Relaxed structures: I41/amd HfSiO4(110) on P42/mnm MgH2(100)

1 cell of HfSiO4(110) on 2 of MgH2(100), with [1-11] along [01-1]; the film is strained by +0.2% and −3.6% in the plane and +2.4% along its normal. The learned potential PET-MAD placed the film on the substrate, for up to three pairs of terminations. DFT then relaxed up to 6 Å on each side of the interface, with the rest of the substrate held and the rest of the film rigid, and the same atoms of each slab alone.

The interface (36 H, 8 Hf, 18 Mg, 32 O and 8 Si atoms), relaxed in r2SCAN+rVV10:
102
Lattice="2.9877 4.4675 0 -2.9877 4.4675 0 0 0 51.84" pbc="T T F"
H -1.498 5.125 6.564
H 1.49 5.125 6.564
Mg -0.002 0.104 7.53
Mg -0.003 4.572 7.53
H -1.496 3.488 8.363
H 1.492 3.488 8.363
H 0.001 1.291 8.991
H 0.001 5.758 8.991
Mg -1.492 2.234 9.802
Mg -1.492 6.702 9.802
H 0.002 3.107 10.672
H 0.002 7.575 10.672
H -1.493 5.345 11.172
H 1.495 5.345 11.172
Mg 0 0 12.023
Mg 0 4.468 12.023
H -1.494 3.596 12.895
H 1.494 3.595 12.895
H 0 1.362 13.385
H 0 5.829 13.385
Mg -1.494 2.234 14.257
Mg 1.494 2.234 14.257
H 0 3.106 15.129
H 0 7.573 15.129
H -1.494 5.34 15.618
H 1.494 5.34 15.618
Mg 0 0 16.491
Mg 0 4.468 16.491
H -1.494 3.596 17.363
H 1.494 3.595 17.363
H 0 1.362 17.852
H 0 5.829 17.852
Mg -1.494 2.234 18.724
Mg 1.494 2.234 18.724
H 0 3.106 19.596
H 0 7.573 19.596
H -1.494 5.34 20.086
H 1.494 5.34 20.086
Mg 0.004 4.475 20.963
Mg 2.983 4.464 20.95
H -1.494 3.619 21.847
H 1.492 3.59 21.831
H -0.02 1.352 22.3
H 0.012 5.865 22.281
Mg -1.483 2.264 23.195
Mg -1.505 6.666 23.17
H 0.038 3.057 24.121
H -0.027 7.5 24.102
H -1.491 5.155 24.401
H 1.403 5.337 24.487
Mg 2.88 4.509 25.233
Mg -0.084 4.58 25.573
H 1.511 3.755 26.341
H 0.485 0.976 26.628
O -0.872 3.234 26.786
O -0.097 6.09 26.842
Si 1.022 6.911 27.688
Hf 1.025 2.416 27.774
O -0.913 1.63 28.627
O -0.052 7.769 28.573
O 0.595 3.847 29.23
O -1.555 5.518 29.265
Si -0.48 4.665 30.123
Hf 2.504 4.673 30.106
O -1.556 3.82 30.982
O 0.592 5.498 30.998
O -0.055 1.589 31.62
O 2.078 3.274 31.613
Si 1.012 2.434 32.495
Hf 1.013 6.902 32.496
O -0.083 3.233 33.38
O -0.881 6.098 33.377
O -2.375 3.865 33.98
O 1.411 5.466 33.977
Hf -0.481 4.669 34.862
Si 2.505 4.667 34.863
O 0.574 1.062 35.732
O 1.449 3.807 35.735
O -0.919 3.298 36.374
O -0.044 6.042 36.372
Hf 1.012 2.434 37.244
Si 1.012 6.902 37.243
O -0.881 1.63 38.125
O -0.083 7.701 38.128
O 0.613 3.865 38.729
O -1.577 5.466 38.726
Si -0.482 4.667 39.611
Hf 2.507 4.669 39.611
O -1.551 3.829 40.489
O 0.585 5.508 40.488
O -0.062 1.603 41.114
O 2.087 3.268 41.113
Si 1.013 2.435 41.977
Hf 1.012 6.904 42.009
O -0.061 3.3 42.833
O -0.901 6.04 42.836
O -2.481 3.741 43.547
O 1.518 5.605 43.557
Hf -0.48 4.669 44.279
Si 2.507 4.669 44.529
O 1.201 4.066 45.322
O -2.162 5.264 45.326

The strained slab of I41/amd HfSiO4(110) alone (8 Hf, 32 O and 8 Si atoms), relaxed in r2SCAN+rVV10:
48
Lattice="2.9877 4.4675 0 -2.9877 4.4675 0 0 0 32" pbc="T T F"
O -0.676 3.044 6.742
O -0.296 6.285 6.742
Si 1.008 6.899 7.529
Hf 1.008 2.431 7.769
O -0.988 1.5 8.502
O 0.017 7.831 8.501
O 0.591 3.802 9.219
O -1.563 5.528 9.219
Hf 2.502 4.665 10.049
Si -0.486 4.665 10.076
O -1.557 3.827 10.94
O 0.585 5.503 10.939
O -0.061 1.592 11.562
O 2.076 3.272 11.563
Si 1.008 2.431 12.442
Hf 1.008 6.899 12.443
O -0.087 3.23 13.327
O -0.886 6.095 13.324
O -2.38 3.861 13.928
O 1.406 5.463 13.925
Hf -0.486 4.666 14.809
Si 2.501 4.663 14.81
O 0.57 1.059 15.679
O 1.445 3.804 15.682
O -0.924 3.294 16.322
O -0.049 6.038 16.319
Hf 1.008 2.431 17.191
Si 1.008 6.899 17.19
O -0.886 1.627 18.072
O -0.087 7.698 18.076
O 0.608 3.861 18.676
O -1.581 5.463 18.673
Si -0.487 4.663 19.558
Hf 2.502 4.666 19.558
O -1.556 3.826 20.436
O 0.58 5.505 20.435
O -0.066 1.599 21.061
O 2.082 3.264 21.06
Si 1.008 2.432 21.924
Hf 1.008 6.901 21.956
O -0.066 3.297 22.78
O -0.905 6.037 22.783
O -2.486 3.738 23.494
O 1.513 5.602 23.504
Hf -0.484 4.666 24.227
Si 2.503 4.666 24.476
O 1.197 4.063 25.269
O -2.167 5.261 25.273
